Relaxed surfaces of ZrTiO4 (P2/c)

Miller indices refer to the conventional cell with roughly a = 4.9 Å, b = 5.2 Å, c = 5.0 Å, beta = 97.2°. A slab's termination, or an adsorbate's site, needn't be the most stable one. Unless it was free, the lattice is the bulk crystal's, which may come from another functional.

A (010) slab (16 O, 4 Ti and 4 Zr atoms), relaxed in r2SCAN:
24
Lattice="4.9006 0 0 -0.6445 5.0054 0 0 0 24.5679" pbc="T T F"
O 0.999 2.6 7.477
O 2.935 4.908 7.477
Zr -0.161 1.251 8.434
Ti 1.967 3.754 8.496
O 3.338 2.539 9.215
O 0.596 4.969 9.215
O 0.95 2.514 10.079
O 2.984 4.994 10.079
Ti 2.289 1.251 10.68
Zr -0.483 3.754 11.026
O 1.117 0.427 11.816
O 3.462 2.075 11.816
O 0.794 2.93 12.752
O 3.14 4.578 12.752
Zr -0.161 1.251 13.542
Ti 1.967 3.754 13.888
O 1.272 0.011 14.489
O 3.307 2.491 14.489
O 3.66 0.036 15.353
O 0.918 2.467 15.353
Ti 2.289 1.251 16.072
Zr -0.483 3.754 16.134
O 1.321 0.097 17.091
O 3.257 2.405 17.091

A (11-1) slab (32 O, 8 Ti and 8 Zr atoms), relaxed in r2SCAN:
48
Lattice="6.5703 0 0 -3.1746 6.3906 0 0 0 26.0668" pbc="T T F"
O 0.695 3.623 7.436
O 2.676 1.225 7.609
O 4.145 3.582 7.711
O 5.531 0.729 8.036
Ti -0.656 4.403 8.362
Zr 0.862 1.589 8.511
Ti 4.038 1.88 8.513
Zr 2.632 4.943 8.606
O -2.077 5.854 8.558
O 0.645 5.359 9.347
O -0.716 2.942 9.477
O 2.415 2.942 9.475
O 4.076 1.36 10.481
O 0.808 1.265 10.616
O 2.818 5.337 10.636
Ti 2.437 2.395 11.332
O -1.075 4.861 11.291
Zr 0.847 5.792 11.424
Zr -0.855 2.665 11.576
O 1.077 3.586 11.728
Ti -2.382 6.053 11.719
O 2.398 0.76 12.418
O 3.802 3.134 12.353
O 5.64 0.688 12.485
O 0.776 5.478 13.648
O -2.465 5.55 13.581
O -0.628 3.104 13.714
Ti 5.557 0.185 14.348
O 2.097 2.653 14.339
Zr 4.03 3.573 14.491
Zr 2.327 0.447 14.643
Ti 0.737 3.843 14.735
O 4.25 1.377 14.776
O 0.357 0.901 15.431
O 2.367 4.973 15.451
O -0.902 4.878 15.585
O 0.76 3.296 16.591
O 3.89 3.296 16.589
O 2.53 0.879 16.72
O 5.251 0.384 17.508
Zr 0.543 1.295 17.461
Ti -0.863 4.358 17.554
Zr 2.312 4.649 17.556
Ti 3.831 1.835 17.705
O -2.356 5.509 18.031
O -0.971 2.656 18.356
O 0.499 5.013 18.458
O 2.48 2.615 18.631

A (111) slab (32 O, 8 Ti and 8 Zr atoms), relaxed in r2SCAN:
48
Lattice="7.1357 0 0 3.3275 6.4264 0 0 0 25.5877" pbc="T T F"
O 7.223 1.828 7.487
O 5.582 4.104 7.906
O 2.566 4.831 7.92
O 4.314 1.638 8.15
Zr 7.493 3.49 8.548
Ti 3.945 3.643 8.458
Zr 6.196 0.488 8.579
Ti 2.829 0.697 9.022
O 7.419 5.686 9.145
O 1.122 0.021 9.256
O 2.244 2.506 9.256
O 6.419 2.366 9.831
O 4.023 4.031 10.274
O 9.432 6.352 10.654
O 3.029 0.692 10.9
O 8.16 3.933 10.993
Ti 7.799 5.76 11.212
Zr 2.777 2.815 11.445
Zr 4.325 5.895 11.367
Ti 6.479 2.867 11.621
O 7.897 1.535 11.931
O 6.029 4.724 11.913
O 4.823 2.257 12.107
O 3.075 4.678 12.559
O 7.793 6.217 13.028
O 2.717 2.212 13.48
O 6.779 2.933 13.656
O 4.838 6.171 13.674
Ti 1.061 1.601 13.967
Zr 4.763 1.653 14.143
Zr 6.543 4.999 14.221
Ti 3.069 5.135 14.375
O 6.516 0.535 14.595
O 4.511 3.776 14.687
O 8.571 4.542 14.934
O 3.517 0.437 15.313
O 1.122 2.102 15.757
O 5.296 1.962 16.332
O 6.418 4.448 16.332
O 3.448 5.208 16.443
Ti 4.711 3.771 16.566
Zr 7.183 0.979 17.04
Zr 8.48 3.981 17.008
Ti 3.595 0.825 17.13
O 3.226 2.83 17.437
O 1.958 0.364 17.682
O 8.301 6.064 17.668
O 7.453 2.64 18.1

A (012) slab (40 O, 10 Ti and 10 Zr atoms), relaxed in r2SCAN:
60
Lattice="4.9006 0 0 -0.6445 11.5179 0 0 0 25.7958" pbc="T T F"
O 1.062 9.628 7.486
O 1.61 3.652 7.69
Zr 0.368 5.162 8.222
O 1.352 6.955 8.223
Ti 1.897 10.938 8.344
O 1.362 0.891 8.463
O 3.687 1.218 8.48
O 3.817 6.832 8.574
O 3.562 10.257 8.818
Ti 2.482 2.587 8.92
Zr 0.001 8.581 8.915
O 3.871 4.02 9.176
Ti 2.43 6.679 9.855
Zr 0.08 0.606 10.015
O 1.231 5.137 9.978
O 1.016 10.316 9.961
O 1.221 2.53 10.387
O 1.023 7.808 10.654
O 3.415 8.298 10.666
O 3.642 2.125 10.859
Zr -0.195 4.044 11.21
O 3.526 5.826 11.16
Ti 2.063 9.469 11.384
O 3.168 10.92 11.449
O 1.11 0.524 12.008
Ti 2.276 1.947 12.179
O 0.79 5.645 12.428
Zr 4.415 7.314 12.394
O 0.613 9.398 12.664
O 0.928 3.126 12.917
O 3.328 3.721 12.878
O 2.998 8.966 13.131
O 3.466 1.202 13.368
Zr 4.098 11.05 13.401
Ti 1.98 4.9 13.617
O 3.146 6.323 13.788
O 0.443 7.445 14.347
Ti 1.549 8.895 14.412
O 0.73 1.02 14.636
Zr 4.451 2.802 14.585
O 0.614 4.721 14.937
O 0.197 10.067 15.13
O 2.589 10.556 15.142
O 3.035 4.317 15.409
O 3.025 1.709 15.818
Zr 4.177 6.241 15.781
O 2.595 8.048 15.835
Ti 1.826 0.168 15.94
O 0.385 2.827 16.62
Ti 1.774 4.26 16.875
Zr 3.611 9.784 16.881
O 0.05 8.107 16.978
O 0.44 0.015 17.222
O 0.57 5.629 17.316
O 2.894 5.955 17.333
Ti 1.715 7.426 17.452
Zr 3.888 1.685 17.573
O 2.26 11.409 17.573
O 2.646 3.194 18.106
O 2.55 8.737 18.31

A (001) slab (48 O, 12 Ti and 12 Zr atoms), relaxed in r2SCAN with the first 32 atoms held:
72
Lattice="4.9006 0 0 0 10.3734 0 0 0 30.0741" pbc="T T F"
O 3.788 4.784 12.077
O 3.788 9.971 12.077
O 1.258 2.928 12.505
O 1.258 8.115 12.505
O 3.643 2.259 12.563
O 3.643 7.445 12.563
O 1.112 0.403 12.992
O 1.112 5.589 12.992
Ti 2.289 1.583 13.786
Zr 4.74 3.958 13.786
Ti 2.289 6.77 13.786
Zr 4.74 9.144 13.786
O 3.466 0.403 14.579
O 3.466 5.589 14.579
O 0.935 2.259 15.008
O 0.935 7.445 15.008
O 3.321 2.928 15.066
O 3.321 8.115 15.066
O 0.79 4.784 15.495
O 0.79 9.971 15.495
Zr 4.417 1.229 16.288
Ti 1.967 3.604 16.288
Zr 4.417 6.416 16.288
Ti 1.967 8.79 16.288
O 3.144 4.784 17.082
O 3.144 9.971 17.082
O 0.613 2.928 17.511
O 0.613 8.115 17.511
O 2.999 2.259 17.569
O 2.999 7.445 17.569
O 0.468 0.403 17.997
O 0.468 5.589 17.997
O 3.848 2.547 7.712
O 1.536 4.804 7.775
O 1.786 7.611 7.78
O 1.856 0.168 7.94
Ti 2.922 1.378 8.75
Ti 2.271 6.136 8.735
Zr 0.166 3.756 8.78
Zr 0.828 9.057 8.903
O 3.993 5.495 9.264
O 4.277 0.296 9.435
O 1.472 2.297 9.793
O 4.139 8.07 10.119
O 1.662 7.344 10.166
O 3.887 2.733 10.251
O 1.419 4.859 10.386
O 1.617 9.982 10.521
Zr 0.147 1.168 11.247
Ti 2.574 3.605 11.289
Zr 0.134 6.434 11.267
Ti 2.755 8.675 11.278
Ti 1.682 1.581 18.786
Zr 4.11 4.018 18.828
Ti 1.502 6.885 18.796
Zr 4.122 9.126 18.807
O 2.639 5.578 19.553
O 2.837 0.328 19.688
O 0.37 2.453 19.823
O 2.594 8.216 19.908
O 0.117 7.491 19.955
O 2.784 2.89 20.282
O 4.88 4.891 20.639
O 0.264 10.065 20.81
Zr 3.428 6.504 21.172
Zr 4.09 1.43 21.294
Ti 1.334 3.808 21.324
Ti 1.985 9.424 21.339
O 2.401 5.019 22.134
O 2.72 0.383 22.299
O 2.47 7.949 22.294
O 0.408 2.64 22.362

A (113) slab (64 O, 16 Ti and 16 Zr atoms), relaxed in r2SCAN:
96
Lattice="7.1357 0 0 -3.4039 12.2263 0 0 0 26.8275" pbc="T T F"
O -1.949 9.537 7.492
O 2.432 7.699 7.595
O 0.859 0.861 7.919
O 2.665 3.327 7.963
Zr 2.47 5.561 7.972
Ti -2.437 11.269 8.009
O 5.787 2.793 8.213
O 4.319 5.498 8.43
O 0.628 4.805 8.582
O 3.074 10.794 8.745
Ti 4.167 2.6 8.921
Zr 0.657 2.713 8.905
Ti 2.666 8.846 8.926
Zr -1.051 8.804 9.196
O -1.123 11.069 9.251
O 4.404 0.761 9.584
O -0.84 6.791 9.597
O 0.968 8.913 9.629
O 2.325 6.237 9.853
O 4.146 8.163 9.878
O 2.269 1.91 10.174
O 4.122 3.722 10.381
Ti 0.533 5.749 10.378
Zr 4.452 5.881 10.409
Ti 2.696 0.152 10.606
O -0.543 1.953 10.56
Zr 2.574 12.057 10.636
O 1.049 3.967 10.988
O 2.8 9.917 11.122
O -1.083 9.295 11.198
O -2.448 11.993 11.269
O 0.7 11.294 11.444
O -1.023 5.087 11.528
O 0.694 7.023 11.784
Ti 4.306 9.037 11.89
Zr 0.96 9.147 11.944
Zr 2.784 3.142 11.974
Ti -0.597 3.172 11.984
O 3.155 5.264 12.094
O 4.807 7.203 12.334
O 2.909 0.968 12.471
O 6.024 0.308 12.651
O 4.853 2.937 12.757
O 0.744 2.251 12.961
O 2.736 8.326 13.057
O -2.696 10.222 13.257
Ti 4.322 0.026 13.394
Zr 0.942 0.149 13.409
Zr -0.537 6.351 13.418
Ti 3.219 6.474 13.434
O -0.304 8.505 13.57
O 1.401 10.4 13.771
O -0.34 4.248 13.867
O 2.687 3.563 14.07
O 1.516 6.192 14.177
O 4.631 5.532 14.356
O -0.671 11.523 14.493
O 4.386 1.236 14.734
Ti 1.001 3.328 14.843
Zr 4.756 3.358 14.854
Zr 3.177 9.579 14.884
Ti -0.169 9.689 14.937
O 3.442 11.703 15.043
O 1.427 1.413 15.299
O 3.436 7.432 15.384
O -0.552 6.733 15.559
O -1.917 9.432 15.63
O 1.336 8.809 15.706
O -0.645 2.533 15.839
Ti 4.844 6.348 16.221
Zr 1.562 6.669 16.191
O 0.947 4.546 16.268
Zr 3.089 0.619 16.419
Ti -0.129 0.751 16.45
O 3.419 2.778 16.447
O 5.271 4.59 16.653
O -0.009 10.563 16.949
O 5.215 0.263 16.974
O 3.136 5.738 17.244
O 3.168 9.813 17.199
O -2.16 11.935 17.231
O -1.877 7.657 17.577
Zr -1.949 9.922 17.632
Zr -0.253 3.787 17.922
Ti 3.373 3.9 17.906
Ti 1.471 9.88 17.901
O 1.062 7.932 18.082
O -0.224 1.694 18.246
O 3.221 1.002 18.397
O 1.754 3.707 18.614
Ti -0.562 7.458 18.819
Zr 5.07 0.939 18.856
O 4.875 3.173 18.864
O -0.454 5.639 18.908
O 1.704 11.027 19.233
O -1.051 9.19 19.336

A (11-2) slab (40 O, 10 Ti and 10 Zr atoms), relaxed in r2SCAN:
60
Lattice="7.1357 0 0 -0.847 8.3279 0 0 0 25.6128" pbc="T T F"
O 4.035 3.791 7.262
O 6.256 5.711 7.648
O 2.09 6.568 7.874
O 6.569 2.448 8.028
Ti 5.65 4.037 8.087
Zr 2.488 4.504 8.279
O 4.149 0.899 8.977
Zr 0.071 6.849 9.045
Ti 3.398 7.316 9.012
O 5.266 7.709 9.192
O 0.701 4.761 9.314
O 1.162 0.644 9.379
O 3.764 5.431 9.433
Zr 6.238 1.454 9.765
O 2.678 3.08 9.809
O 5.542 3.679 9.939
Ti 2.747 1.247 10.209
O 2.203 7.454 10.383
O -0.16 6.363 11.042
Ti 0.235 4.282 11.079
Zr 3.942 4.138 11.249
O 4.368 1.896 11.342
O 0.266 2.433 11.26
O 1.85 4.804 11.781
O 3.97 6.162 11.892
O 6.431 0.134 11.955
O 2.267 0.81 12.083
O 5.909 4.562 12.339
Ti 5.633 6.696 12.439
Zr 1.976 6.847 12.446
Zr 0.504 1.268 13.167
Ti 3.983 1.419 13.174
O 3.708 3.553 13.274
O 0.214 7.305 13.53
O 5.646 1.953 13.721
O 3.186 7.981 13.658
O 0.63 3.311 13.832
O 5.248 6.219 14.271
Zr 5.674 3.977 14.364
O 2.214 5.682 14.353
Ti 2.246 3.833 14.534
O 2.641 1.752 14.57
O 0.278 0.661 15.23
Ti -0.267 6.868 15.404
O 4.075 4.436 15.674
O -0.198 5.035 15.804
Zr 3.378 6.661 15.848
O 5.852 2.684 16.179
O 1.318 7.471 16.234
O 1.779 3.354 16.299
O 4.351 0.406 16.421
Ti 6.218 0.799 16.601
Zr 2.41 1.266 16.567
O 5.467 7.216 16.636
Zr -0.008 3.611 17.334
Ti 3.966 4.078 17.526
O 3.047 5.667 17.585
O 0.39 1.547 17.739
O 3.36 2.404 17.965
O 5.582 4.324 18.351
